Relaxed structures from a DFT study of Nb on Hf's site in a stack of monoclinic HfO2(010) between Mo(110) electrodes with 5.6 more O per nm²

They can include metastable forms and reference structures, such as a clean host or a free molecule. Learned potentials proposed many of the starting structures, and made any amorphous part.

A periodic cell (Hf55Mo75NbO124), relaxed in r2SCAN:
255
Lattice="10.59 0 0 -1.6816 10.0883 0 -0.1836 -0.7258 30.254" pbc="T T T"
Mo 7.855 5.644 0.011
Mo 7.555 0.496 0.104
Mo 4.967 2.486 0.051
Mo 7.627 3.09 0.092
Mo -0.218 3.839 0.124
Mo -0.072 6.46 0.07
Mo 8.109 8.352 0.065
Mo 0.184 9.116 0.117
Mo 6.166 1.391 2.149
Mo 3.74 3.441 2.137
Mo 3.984 6.127 2.126
Mo 4.216 8.793 2.116
Mo 0.764 0.051 2.162
Mo 3.471 0.726 2.173
Mo 8.951 2.097 2.239
Mo 1.013 2.722 2.177
Mo 6.437 4.11 2.242
Mo 9.124 4.781 2.246
Mo 1.287 5.452 2.218
Mo 6.654 6.79 2.212
Mo -1.19 7.426 2.224
Mo 1.517 8.106 2.209
Mo 6.977 9.5 2.154
Mo 7.406 0.417 4.385
Mo 10.102 1.077 4.402
Mo 2.245 1.757 4.382
Mo 4.939 2.426 4.376
Mo 7.653 3.106 4.39
Mo -0.205 3.775 4.429
Mo 2.506 4.465 4.388
Mo 5.182 5.114 4.4
Mo 7.917 5.788 4.432
Mo 0.04 6.453 4.441
Mo 2.763 7.149 4.402
Mo 5.468 7.805 4.392
Mo 8.188 8.483 4.429
Mo 0.296 9.143 4.42
Mo 3.019 9.819 4.372
Mo 6.193 1.4 6.531
Mo 3.493 0.759 6.593
Mo 8.909 2.077 6.612
Mo 1.051 2.782 6.551
Mo 3.722 3.454 6.639
Mo 6.403 4.098 6.565
Mo 9.157 4.789 6.636
Mo 6.668 6.789 6.617
Mo 1.518 8.149 6.631
Mo 4.242 8.826 6.615
Mo 6.948 9.46 6.63
Mo 0.764 0.051 6.655
Mo 1.266 5.474 6.671
Mo 3.962 6.141 6.661
Mo -1.204 7.444 6.683
Mo 10.183 1.305 8.683
Mo 5.01 2.393 8.72
Mo 7.583 2.967 8.692
Mo 7.872 5.646 8.718
Mo 0.252 9.206 8.73
Mo 3.06 9.859 8.66
Mo 7.391 0.402 8.84
Mo 2.245 1.745 8.795
Mo 2.42 4.31 8.825
Mo 5.281 5.102 8.837
Mo 5.463 7.776 8.846
Mo -0.2 3.912 8.871
Mo 0.069 6.551 8.944
Mo 2.699 7.256 8.885
Mo 8.002 8.447 8.909
O 9.335 0.086 10.008
O 3.551 5.465 10.056
O 9.397 5.426 10.223
O -0.925 8.152 10.227
O 4.066 7.918 10.544
O 2.146 0.267 10.63
O -0.271 2.551 10.557
O 2.413 2.908 10.57
O 6.808 7.842 10.594
O 5.071 2.851 10.725
O 7.692 2.986 10.733
O 6.446 5.222 10.735
O 1.365 7.121 10.652
O 7.007 0.373 10.947
Hf 8.777 1.418 11.526
Hf 3.674 1.473 11.483
Hf 8.042 6.417 11.538
Hf 2.922 6.447 11.734
Hf 0.298 8.682 11.889
Hf 0.972 3.426 11.973
Nb 6.326 3.633 11.998
Hf 5.47 8.735 11.977
O 2.074 9.72 12.489
O 2.629 4.685 12.642
O 8.87 -0.292 12.696
O 7.948 4.775 12.747
O -1.184 7.351 12.875
O -0.421 2.237 13.061
O 2.262 2.189 13.062
O 4.912 2.301 13.1
O 7.515 2.322 13.145
O 6.761 7.304 13.127
O 4.127 7.368 13.096
O 1.49 7.358 13.17
O 0.067 4.748 13.311
O 5.351 4.777 13.359
O -0.65 9.752 13.4
O 6.296 -0.312 13.568
Hf 3.67 3.679 14.127
Hf 8.981 3.684 14.13
Hf 8.171 8.708 14.073
Hf 2.866 8.769 14.161
Hf 0.161 6.439 14.531
Hf 0.978 1.357 14.577
Hf 6.267 1.427 14.608
Hf 5.477 6.476 14.585
O 9.853 0.333 15.233
O 4.49 0.405 15.225
O 3.72 5.414 15.216
O 9.033 5.404 15.231
O 2.402 2.793 15.58
O 7.716 2.807 15.627
O -1.04 7.832 15.633
O 1.596 7.86 15.645
O 6.894 7.858 15.615
O -0.231 2.8 15.675
O 5.044 2.838 15.711
O 4.241 7.849 15.703
O 1.081 5.394 16.003
O 6.378 5.394 16.038
O 1.885 0.362 16.087
O 7.174 0.386 16.117
Hf 3.623 1.437 16.75
Hf 8.941 1.411 16.722
Hf 2.811 6.464 16.718
Hf 8.11 6.466 16.711
Hf 1.05 3.675 17.144
Hf 0.226 8.7 17.15
Hf 6.357 3.674 17.169
Hf 5.523 8.72 17.17
O 3.648 -0.32 17.82
O 8.951 -0.324 17.819
O 2.8 4.716 17.8
O 8.099 4.728 17.812
O -0.368 2.285 18.194
O 4.925 2.283 18.214
O -1.202 7.336 18.175
O 4.087 7.33 18.207
O 2.27 2.293 18.269
O 7.577 2.287 18.28
O 1.445 7.319 18.279
O 6.742 7.322 18.273
O 0.156 4.73 18.637
O 1.014 -0.33 18.669
O 6.303 -0.334 18.682
O 5.447 4.731 18.654
Hf 3.705 3.691 19.318
Hf 9.002 3.682 19.307
Hf 2.866 8.721 19.317
Hf 8.17 8.72 19.313
Hf 0.995 1.409 19.748
Hf 5.447 6.472 19.749
Hf 6.296 1.416 19.755
Hf 0.162 6.457 19.754
O 4.549 0.367 20.419
O 9.846 0.372 20.406
O 3.7 5.425 20.404
O 8.999 5.426 20.392
O 2.429 2.803 20.79
O 7.721 2.815 20.78
O 1.584 7.861 20.791
O 6.875 7.868 20.783
O -0.221 2.813 20.859
O 5.071 2.812 20.864
O 4.229 7.849 20.892
O -1.06 7.852 20.866
O 1.066 5.411 21.241
O 6.353 5.425 21.237
O 1.902 0.375 21.26
O 7.201 0.375 21.255
Hf 3.645 1.416 21.908
Hf 8.943 1.432 21.904
Hf 2.8 6.476 21.922
Hf 8.092 6.48 21.897
Hf 1.069 3.658 22.336
Hf 6.355 3.686 22.324
Hf 0.228 8.719 22.345
Hf 5.507 8.726 22.354
O 3.641 -0.306 23.041
O 8.939 -0.3 23.02
O 2.807 4.726 22.994
O 8.1 4.737 22.966
O -0.35 2.274 23.377
O 4.926 2.286 23.372
O 7.578 2.294 23.421
O 1.435 7.33 23.431
O 4.07 7.346 23.43
O 6.725 7.334 23.436
O -1.211 7.351 23.383
O 2.287 2.285 23.479
O 6.265 -0.305 23.827
O 0.165 4.728 23.808
O 5.448 4.728 23.827
O 1.032 -0.312 23.862
Hf 3.702 3.679 24.484
Hf 9.005 3.697 24.457
Hf 2.874 8.764 24.538
Hf 8.188 8.753 24.478
Hf 6.273 1.449 24.913
Hf 0.168 6.439 24.911
Hf 5.458 6.451 24.938
Hf 1.034 1.399 24.996
O 3.732 5.365 25.631
O 9.009 5.428 25.57
O 9.954 0.321 25.692
O 4.61 0.365 25.734
O 7.683 2.875 25.89
O 1.6 7.804 25.92
O 6.932 7.871 25.912
O -0.266 2.814 25.989
O 5.08 2.827 26.011
O 2.381 2.878 25.994
O -1.018 7.856 26.086
O 4.255 7.778 26.182
O 7.298 0.339 26.265
O 1.032 5.41 26.437
O 6.401 5.477 26.417
O 2.089 0.365 26.478
Hf 8.879 1.519 27.041
Hf 2.787 6.367 27.127
Hf 8.161 6.506 27.126
Hf 3.681 1.673 27.154
Hf 0.303 8.653 27.438
Hf 5.684 8.761 27.379
Hf 6.418 3.743 27.519
Hf 0.869 3.619 27.59
O 8.081 4.836 28.23
O 7.388 2.187 28.322
O 8.703 -0.091 28.39
O 1.976 7.802 28.446
O -0.463 2.235 28.496
O 2.163 2.349 28.518
O 4.721 3.061 28.503
O 2.142 4.945 28.54
O 6.802 7.385 28.487
O -0.887 7.209 28.645
O 3.933 0.481 28.839
O 4.213 6.07 28.831
O 1.098 -0.271 28.929
O 4.492 8.798 29.032
Mo 9.919 0.384 30.078
Mo 2.128 1.004 30.204
Mo 2.181 3.667 30.239
Mo 5.01 4.464 30.171
Mo 2.475 6.349 30.17
Mo 5.385 7.074 30.181
Mo 2.66 9.001 30.19

A periodic cell (Hf55Mo75NbO124), relaxed in r2SCAN:
255
Lattice="10.59 0 0 -1.6816 10.0883 0 -0.1836 -0.7258 30.254" pbc="T T T"
Mo 7.849 5.643 0.015
Mo 7.546 0.494 0.104
Mo 4.957 2.482 0.053
Mo 7.617 3.086 0.094
Mo -0.228 3.835 0.12
Mo -0.082 6.454 0.068
Mo 8.097 8.349 0.066
Mo 0.172 9.114 0.118
Mo 3.731 3.433 2.142
Mo 3.971 6.12 2.124
Mo 4.209 8.784 2.117
Mo 0.75 0.044 2.164
Mo 3.462 0.72 2.172
Mo 6.155 1.386 2.152
Mo 8.94 2.091 2.24
Mo 1.004 2.715 2.179
Mo 6.423 4.103 2.246
Mo 1.275 5.442 2.219
Mo 6.644 6.779 2.21
Mo -1.201 7.417 2.223
Mo 1.507 8.098 2.207
Mo 6.968 9.493 2.151
Mo 9.119 4.775 2.251
Mo 7.392 0.404 4.378
Mo 10.095 1.064 4.402
Mo 2.229 1.745 4.388
Mo 4.925 2.412 4.386
Mo 7.652 3.095 4.396
Mo -0.21 3.76 4.424
Mo 2.497 4.449 4.398
Mo 5.177 5.105 4.415
Mo 7.919 5.78 4.426
Mo 0.037 6.438 4.442
Mo 2.756 7.13 4.388
Mo 5.464 7.798 4.387
Mo 8.174 8.465 4.437
Mo 0.287 9.132 4.423
Mo 3.002 9.805 4.367
Mo 6.173 1.387 6.535
Mo 6.409 4.109 6.536
Mo 3.472 0.741 6.613
Mo 8.908 2.07 6.597
Mo 1.023 2.75 6.579
Mo 9.159 4.768 6.63
Mo 1.505 8.118 6.616
Mo 4.217 8.781 6.571
Mo 6.957 9.479 6.63
Mo 0.759 0.024 6.652
Mo 3.711 3.421 6.667
Mo 1.274 5.45 6.653
Mo 3.965 6.118 6.682
Mo 6.658 6.79 6.662
Mo -1.214 7.426 6.694
Mo 3.005 9.76 8.63
Mo 7.353 0.378 8.716
Mo 5.122 2.534 8.713
Mo 7.584 2.95 8.745
Mo 7.847 5.61 8.707
Mo 0.24 9.141 8.733
Mo 10.187 1.237 8.774
Mo 2.151 1.689 8.832
Mo 5.528 7.869 8.841
Mo -0.181 3.893 8.862
Mo 2.395 4.292 8.859
Mo 0.112 6.509 8.929
Mo 2.728 7.229 8.867
Mo 5.279 4.986 8.957
Mo 8 8.572 8.977
O 4.649 1.117 10.091
O 3.543 5.481 10.076
O 9.423 5.38 10.186
O -0.942 7.99 10.256
O 9.895 0.04 10.35
O -0.243 2.614 10.544
O 2.131 0.179 10.611
O 2.473 2.88 10.586
O 4.094 7.914 10.566
O 6.843 7.911 10.611
O 6.526 5.328 10.68
O 1.379 7.142 10.668
O 7.224 0.296 10.813
O 7.74 2.976 10.762
Hf 8.859 1.363 11.5
Hf 8.122 6.494 11.469
Hf 3.516 1.372 11.658
Hf 2.932 6.483 11.74
Nb 6.394 3.732 11.92
Hf 0.24 8.625 11.912
Hf 0.97 3.48 11.974
Hf 5.489 8.743 11.991
O 2.629 4.71 12.632
O 1.944 9.688 12.604
O 7.967 4.826 12.692
O 8.788 -0.24 12.827
O 4.911 2.428 12.821
O -1.186 7.364 12.914
O -0.412 2.268 13.06
O 2.223 2.255 13.131
O 7.506 2.372 13.148
O 6.769 7.327 13.115
O 4.127 7.393 13.124
O 1.484 7.33 13.194
O 0.055 4.775 13.306
O 5.371 4.821 13.342
O 0.982 -0.303 13.392
O 6.198 -0.246 13.463
Hf 3.693 3.73 14.102
Hf 8.962 3.696 14.102
Hf 8.161 8.731 14.097
Hf 2.858 8.753 14.195
Hf 0.956 1.381 14.601
Hf 6.295 1.439 14.573
Hf 0.154 6.44 14.555
Hf 5.492 6.494 14.573
O 4.495 0.441 15.195
O 3.716 5.437 15.204
O 9.014 5.414 15.223
O 9.869 0.34 15.284
O 2.42 2.823 15.598
O 7.727 2.823 15.633
O 5.068 2.855 15.62
O 6.894 7.87 15.622
O -0.234 2.822 15.676
O -1.038 7.84 15.652
O 1.595 7.871 15.666
O 4.243 7.872 15.705
O 1.081 5.404 16.017
O 6.372 5.411 16.039
O 1.898 0.373 16.079
O 7.184 0.39 16.058
Hf 8.939 1.437 16.728
Hf 3.626 1.452 16.727
Hf 2.813 6.473 16.729
Hf 8.11 6.477 16.716
Hf 1.056 3.682 17.149
Hf 6.359 3.687 17.149
Hf 0.224 8.717 17.159
Hf 5.523 8.736 17.17
O 3.647 -0.303 17.814
O 8.927 -0.299 17.834
O 2.803 4.731 17.804
O 8.093 4.737 17.811
O -0.366 2.299 18.195
O 4.929 2.308 18.17
O -1.206 7.349 18.184
O 4.087 7.345 18.205
O 2.275 2.303 18.274
O 7.573 2.299 18.276
O 1.444 7.333 18.283
O 6.738 7.338 18.27
O 0.155 4.743 18.638
O 5.45 4.741 18.647
O 1.004 -0.312 18.664
O 6.289 -0.31 18.661
Hf 3.71 3.699 19.315
Hf 9.002 3.695 19.31
Hf 2.862 8.736 19.314
Hf 8.164 8.736 19.315
Hf 5.447 6.479 19.748
Hf 0.997 1.424 19.752
Hf 6.297 1.429 19.752
Hf 0.159 6.468 19.757
O 4.548 0.383 20.411
O 9.849 0.383 20.411
O 3.7 5.433 20.401
O 8.997 5.437 20.393
O 2.43 2.814 20.791
O 7.721 2.824 20.777
O 1.582 7.873 20.79
O 6.873 7.876 20.781
O -0.222 2.825 20.858
O 5.073 2.822 20.851
O -1.063 7.864 20.867
O 4.226 7.862 20.886
O 7.2 0.383 21.243
O 1.065 5.422 21.241
O 6.351 5.434 21.235
O 1.902 0.383 21.257
Hf 3.643 1.424 21.908
Hf 8.942 1.442 21.905
Hf 2.798 6.485 21.921
Hf 8.088 6.49 21.899
Hf 1.067 3.668 22.339
Hf 6.353 3.695 22.324
Hf 0.225 8.727 22.346
Hf 5.503 8.735 22.353
O 3.638 -0.298 23.039
O 8.933 -0.292 23.019
O 2.805 4.736 22.993
O 8.095 4.745 22.966
O -0.353 2.282 23.375
O 4.924 2.296 23.364
O 7.574 2.302 23.418
O 1.432 7.338 23.429
O 6.721 7.342 23.434
O -1.214 7.359 23.383
O 4.068 7.355 23.425
O 2.285 2.292 23.478
O 6.259 -0.295 23.821
O 0.16 4.737 23.807
O 5.444 4.735 23.824
O 1.027 -0.303 23.859
Hf 3.699 3.686 24.485
Hf 9.001 3.704 24.459
Hf 2.87 8.769 24.538
Hf 8.183 8.76 24.479
Hf 6.27 1.455 24.913
Hf 0.164 6.447 24.913
Hf 5.454 6.457 24.939
Hf 1.031 1.405 24.998
O 3.728 5.372 25.629
O 9.007 5.434 25.571
O 9.95 0.326 25.691
O 4.606 0.37 25.731
O 7.678 2.879 25.888
O 1.595 7.809 25.918
O 6.927 7.876 25.911
O -0.271 2.819 25.986
O 5.074 2.832 26.008
O 2.377 2.883 25.993
O -1.023 7.862 26.084
O 4.249 7.784 26.178
O 7.292 0.342 26.262
O 1.029 5.413 26.434
O 6.397 5.479 26.414
O 2.083 0.369 26.477
Hf 8.872 1.522 27.04
Hf 2.781 6.37 27.13
Hf 8.157 6.511 27.128
Hf 3.677 1.676 27.155
Hf 0.298 8.657 27.443
Hf 5.677 8.764 27.38
Hf 6.412 3.748 27.521
Hf 0.864 3.621 27.591
O 8.072 4.841 28.231
O 7.383 2.191 28.321
O 8.693 -0.088 28.391
O 1.971 7.804 28.442
O -0.466 2.235 28.492
O 2.158 2.349 28.517
O 4.716 3.058 28.501
O 2.129 4.948 28.542
O 6.794 7.386 28.483
O -0.893 7.21 28.64
O 3.925 0.477 28.837
O 4.205 6.066 28.828
O 1.088 -0.271 28.931
O 4.485 8.792 29.033
Mo 9.908 0.385 30.08
Mo 2.119 1.003 30.206
Mo 2.17 3.664 30.24
Mo 5.001 4.456 30.173
Mo 2.468 6.342 30.178
Mo 5.376 7.068 30.18
Mo 2.65 8.998 30.19

A periodic cell (Hf55Mo75NbO124), relaxed in r2SCAN:
255
Lattice="10.59 0 0 -1.6816 10.0883 0 -0.1836 -0.7258 30.254" pbc="T T T"
Mo 4.982 2.523 0.043
Mo 8.124 8.378 0.041
Mo 7.585 0.53 0.082
Mo 7.643 3.12 0.084
Mo -0.198 3.879 0.109
Mo -0.056 6.492 0.058
Mo 0.196 9.147 0.111
Mo 0.772 0.099 2.144
Mo 6.181 1.439 2.137
Mo 3.754 3.49 2.119
Mo 4.001 6.174 2.11
Mo 4.233 8.84 2.102
Mo 6.995 9.547 2.137
Mo 3.487 0.77 2.152
Mo 8.967 2.143 2.225
Mo 1.026 2.767 2.168
Mo 6.461 4.16 2.225
Mo 9.136 4.824 2.23
Mo 1.304 5.495 2.198
Mo 6.671 6.84 2.198
Mo -1.177 7.469 2.215
Mo 1.53 8.154 2.19
Mo 4.967 2.483 4.332
Mo 3.034 9.88 4.346
Mo 7.433 0.476 4.371
Mo 10.107 1.127 4.399
Mo 2.256 1.812 4.353
Mo 7.671 3.165 4.38
Mo -0.185 3.83 4.416
Mo 2.521 4.526 4.363
Mo 5.203 5.179 4.378
Mo 7.941 5.854 4.423
Mo 0.04 6.516 4.401
Mo 2.766 7.205 4.386
Mo 5.496 7.869 4.372
Mo 8.205 8.548 4.423
Mo 0.304 9.202 4.394
Mo 3.485 0.832 6.521
Mo 6.205 1.48 6.506
Mo 6.433 4.171 6.544
Mo 8.921 2.147 6.618
Mo 1.041 2.843 6.558
Mo 3.743 3.519 6.577
Mo 9.176 4.847 6.616
Mo 4.015 6.242 6.617
Mo 6.687 6.862 6.616
Mo 1.507 8.206 6.582
Mo 4.257 8.887 6.569
Mo 6.945 9.523 6.646
Mo 0.772 0.14 6.665
Mo 1.266 5.537 6.664
Mo -1.175 7.542 6.671
Mo 4.676 -0.166 8.519
Mo 2.546 4.494 8.605
Mo 8.012 5.714 8.65
Mo 10.104 1.317 8.71
Mo 4.974 2.53 8.673
Mo 7.599 3.065 8.676
Mo 0.295 9.339 8.75
Mo 7.316 0.466 8.836
Mo 2.266 1.821 8.796
Mo 5.319 5.143 8.865
Mo 0.081 6.577 8.908
Mo 2.717 7.348 8.881
Mo 5.449 7.835 8.86
Mo 8.035 8.523 8.916
Mo -0.157 3.892 8.97
O 9.092 0.144 10.014
O 3.569 5.532 10.005
O 1.719 3.455 10.148
O -0.861 8.365 10.231
O 9.419 5.494 10.288
O 2.519 0.372 10.647
O -0.413 2.465 10.634
O 1.367 7.108 10.633
O 6.826 7.826 10.579
O 4.108 7.882 10.591
O 4.932 2.888 10.725
O 7.599 2.959 10.744
O 6.256 5.244 10.907
O 6.645 0.399 11.113
Hf 4.513 0.932 11.247
Hf 8.691 1.428 11.618
Hf 7.998 6.351 11.566
Hf 2.915 6.415 11.724
Hf 0.347 8.706 11.896
Hf 0.946 3.361 12.05
Nb 6.252 3.627 11.999
Hf 5.453 8.646 12.014
O 2.22 9.503 12.494
O 2.641 4.623 12.57
O 7.163 9.74 12.664
O 7.925 4.721 12.763
O -1.206 7.327 12.849
O 4.928 2.163 13.055
O 10.088 2.174 13.107
O 4.136 7.278 13.113
O 2.158 2.228 13.15
O 7.481 2.293 13.191
O 1.466 7.274 13.186
O 6.738 7.251 13.151
O 0.045 4.684 13.328
O -0.64 9.725 13.388
O 5.342 4.656 13.458
O 4.649 9.67 13.65
Hf 3.63 3.561 14.084
Hf 8.159 8.66 14.068
Hf 8.938 3.634 14.163
Hf 2.885 8.655 14.236
Hf 0.141 6.389 14.539
Hf 0.961 1.318 14.6
Hf 6.252 1.361 14.631
Hf 5.454 6.383 14.61
O 4.467 0.329 15.231
O 9.821 0.277 15.23
O 3.661 5.337 15.197
O 9 5.367 15.235
O 2.396 2.737 15.626
O -1.054 7.792 15.627
O 6.881 7.801 15.624
O -0.252 2.75 15.696
O 5.025 2.763 15.707
O 7.697 2.751 15.659
O 1.579 7.79 15.671
O 4.232 7.757 15.732
O 1.045 5.337 16.023
O 1.866 0.307 16.101
O 6.351 5.34 16.077
O 7.153 0.335 16.157
Hf 8.929 1.354 16.739
Hf 2.795 6.38 16.732
Hf 8.094 6.422 16.725
Hf 3.612 1.382 16.759
Hf 1.037 3.615 17.158
Hf 6.341 3.612 17.182
Hf 0.214 8.648 17.161
Hf 5.518 8.661 17.186
O 3.639 -0.377 17.828
O 8.948 -0.38 17.829
O 2.788 4.657 17.817
O 8.087 4.676 17.819
O -0.377 2.234 18.207
O 4.917 2.234 18.22
O -1.211 7.291 18.177
O 4.076 7.276 18.219
O 2.266 2.237 18.29
O 7.571 2.235 18.297
O 1.436 7.264 18.293
O 6.737 7.271 18.288
O 1.01 -0.378 18.684
O 6.3 -0.388 18.699
O 0.149 4.68 18.653
O 5.44 4.679 18.671
Hf 3.701 3.643 19.333
Hf 8.994 3.642 19.315
Hf 2.859 8.674 19.322
Hf 8.167 8.679 19.326
Hf 0.99 1.366 19.758
Hf 6.29 1.368 19.764
Hf 0.156 6.412 19.761
Hf 5.438 6.427 19.758
O 4.542 0.327 20.425
O 9.839 0.332 20.416
O 3.693 5.383 20.414
O 8.99 5.39 20.397
O 2.424 2.77 20.803
O 7.715 2.782 20.789
O 1.579 7.828 20.799
O 6.869 7.835 20.792
O -0.225 2.776 20.867
O 5.069 2.772 20.87
O -1.062 7.815 20.871
O 4.225 7.81 20.901
O 1.064 5.378 21.248
O 6.351 5.392 21.245
O 1.901 0.342 21.268
O 7.201 0.344 21.263
Hf 3.645 1.386 21.914
Hf 8.943 1.406 21.91
Hf 2.798 6.449 21.928
Hf 8.089 6.452 21.902
Hf 1.069 3.628 22.34
Hf 6.356 3.655 22.326
Hf 0.228 8.689 22.348
Hf 5.506 8.695 22.357
O 3.642 -0.332 23.046
O 8.939 -0.324 23.025
O 2.807 4.703 22.999
O 8.101 4.712 22.969
O -0.348 2.253 23.383
O 4.928 2.265 23.375
O 7.583 2.27 23.424
O -1.21 7.332 23.384
O 1.438 7.305 23.432
O 4.071 7.328 23.434
O 6.728 7.309 23.436
O 2.293 2.26 23.481
O 6.271 -0.322 23.83
O 0.169 4.709 23.811
O 5.453 4.709 23.829
O 1.038 -0.33 23.865
Hf 3.707 3.666 24.483
Hf 9.011 3.683 24.458
Hf 8.195 8.742 24.478
Hf 2.881 8.753 24.541
Hf 6.279 1.436 24.913
Hf 0.171 6.425 24.908
Hf 5.462 6.437 24.934
Hf 1.041 1.386 24.997
O 3.736 5.357 25.63
O 9.013 5.419 25.566
O 9.964 0.309 25.697
O 4.62 0.356 25.737
O 7.69 2.869 25.888
O 1.603 7.799 25.916
O 6.936 7.866 25.905
O -0.256 2.806 25.992
O 5.091 2.82 26.009
O 2.388 2.876 25.987
O -1.011 7.846 26.083
O 4.263 7.773 26.179
O 7.313 0.336 26.261
O 1.036 5.409 26.436
O 6.409 5.476 26.416
O 2.103 0.364 26.473
Hf 8.89 1.518 27.039
Hf 3.691 1.68 27.149
Hf 2.798 6.372 27.119
Hf 8.168 6.507 27.117
Hf 0.311 8.655 27.431
Hf 5.691 8.761 27.37
Hf 6.43 3.745 27.513
Hf 0.876 3.628 27.587
O 8.098 4.838 28.218
O 7.4 2.191 28.317
O 8.709 -0.085 28.392
O 1.993 7.821 28.434
O -0.451 2.234 28.5
O 2.178 2.367 28.51
O 4.729 3.088 28.495
O 2.164 4.957 28.529
O 6.814 7.396 28.475
O -0.883 7.233 28.645
O 3.951 0.508 28.838
O 4.229 6.098 28.821
O 1.124 -0.246 28.918
O 4.506 8.828 29.023
Mo 9.942 0.417 30.068
Mo 2.153 1.029 30.192
Mo 2.193 3.694 30.226
Mo 5.026 4.499 30.161
Mo 2.491 6.379 30.152
Mo 5.399 7.106 30.173
Mo 2.682 9.026 30.177
Mo 7.691 4.955 30.251
